Relaxed surfaces of Ti2GaC (P63/mmc)

Miller indices refer to the conventional cell with roughly a = 3.1 Å, c = 13.3 Å. A slab's termination, or an adsorbate's site, needn't be the most stable one. Unless it was free, the lattice is the bulk crystal's, which may come from another functional.

A (10-10) slab with Cl added as an adsorbate (C12ClGa12Ti24), relaxed in r2SCAN with the first 32 atoms held:
49
Lattice="6.1361 0 0 0 13.3574 0 0 0 23.5567" pbc="T T F"
Ga 1.534 3.339 6.45
Ga 4.602 3.339 6.45
Ti 0 1.158 7.123
Ti 3.068 1.158 7.123
Ti 0 5.52 7.123
Ti 3.068 5.52 7.123
C 1.534 6.719 7.813
C 4.602 6.719 7.813
C 1.534 13.318 7.813
C 4.602 13.318 7.813
Ti 0 7.81 8.778
Ti 3.068 7.81 8.778
Ti 0 12.226 8.778
Ti 3.068 12.226 8.778
Ga 0 3.339 8.881
Ga 3.068 3.339 8.881
Ti 1.534 1.141 9.651
Ti 4.602 1.141 9.651
Ti 1.534 5.537 9.651
Ti 4.602 5.537 9.651
Ga 1.534 10.018 9.667
Ga 4.602 10.018 9.667
C 0 0 10.528
C 3.068 0 10.528
C 0 6.679 10.528
C 3.068 6.679 10.528
Ga 1.534 3.339 11.39
Ga 4.602 3.339 11.39
Ti 1.534 7.82 11.405
Ti 4.602 7.82 11.405
Ti 1.534 12.216 11.405
Ti 4.602 12.216 11.405
Ga 0.029 9.998 12.103
Ga 3.039 9.998 12.103
Ti 3.07 1.143 12.274
Ti 6.134 1.143 12.274
Ti 0.012 5.543 12.269
Ti 3.056 5.543 12.269
C 1.534 0.076 13.243
C 4.602 0.073 13.246
C 4.601 6.626 13.156
C 1.533 6.636 13.259
Ti 0.01 12.224 13.913
Ti 3.058 12.223 13.913
Ti 3.116 7.76 14.046
Ti 6.086 7.756 14.051
Ga 4.604 10.115 14.312
Ga 1.532 10.014 14.538
Cl 4.595 7.619 16.049

A (10-10) slab with Cl added as an adsorbate (C12ClGa12Ti24), relaxed in r2SCAN with the first 32 atoms held:
49
Lattice="6.1361 0 0 0 13.3574 0 0 0 23.5567" pbc="T T F"
Ga 1.534 3.339 6.45
Ga 4.602 3.339 6.45
Ti 0 1.158 7.123
Ti 3.068 1.158 7.123
Ti 0 5.52 7.123
Ti 3.068 5.52 7.123
C 1.534 6.719 7.813
C 4.602 6.719 7.813
C 1.534 13.318 7.813
C 4.602 13.318 7.813
Ti 0 7.81 8.778
Ti 3.068 7.81 8.778
Ti 0 12.226 8.778
Ti 3.068 12.226 8.778
Ga 0 3.339 8.881
Ga 3.068 3.339 8.881
Ti 1.534 1.141 9.651
Ti 4.602 1.141 9.651
Ti 1.534 5.537 9.651
Ti 4.602 5.537 9.651
Ga 1.534 10.018 9.667
Ga 4.602 10.018 9.667
C 0 0 10.528
C 3.068 0 10.528
C 0 6.679 10.528
C 3.068 6.679 10.528
Ga 1.534 3.339 11.39
Ga 4.602 3.339 11.39
Ti 1.534 7.82 11.405
Ti 4.602 7.82 11.405
Ti 1.534 12.216 11.405
Ti 4.602 12.216 11.405
Ga 3.07 10.011 12.11
Ga 6.133 9.998 12.102
Ti 0 1.142 12.273
Ti 3.068 1.139 12.275
Ti 0 5.542 12.263
Ti 3.069 5.537 12.27
C 1.536 0.067 13.245
C 4.6 0.067 13.244
C 1.542 6.634 13.207
C 4.595 6.635 13.214
Ti 3.068 12.214 13.913
Ti 6.135 12.23 13.918
Ti 3.066 7.78 13.969
Ti 0.005 7.697 14.138
Ga 1.512 10.039 14.428
Ga 4.623 10.033 14.444
Cl 0.083 7.169 16.333
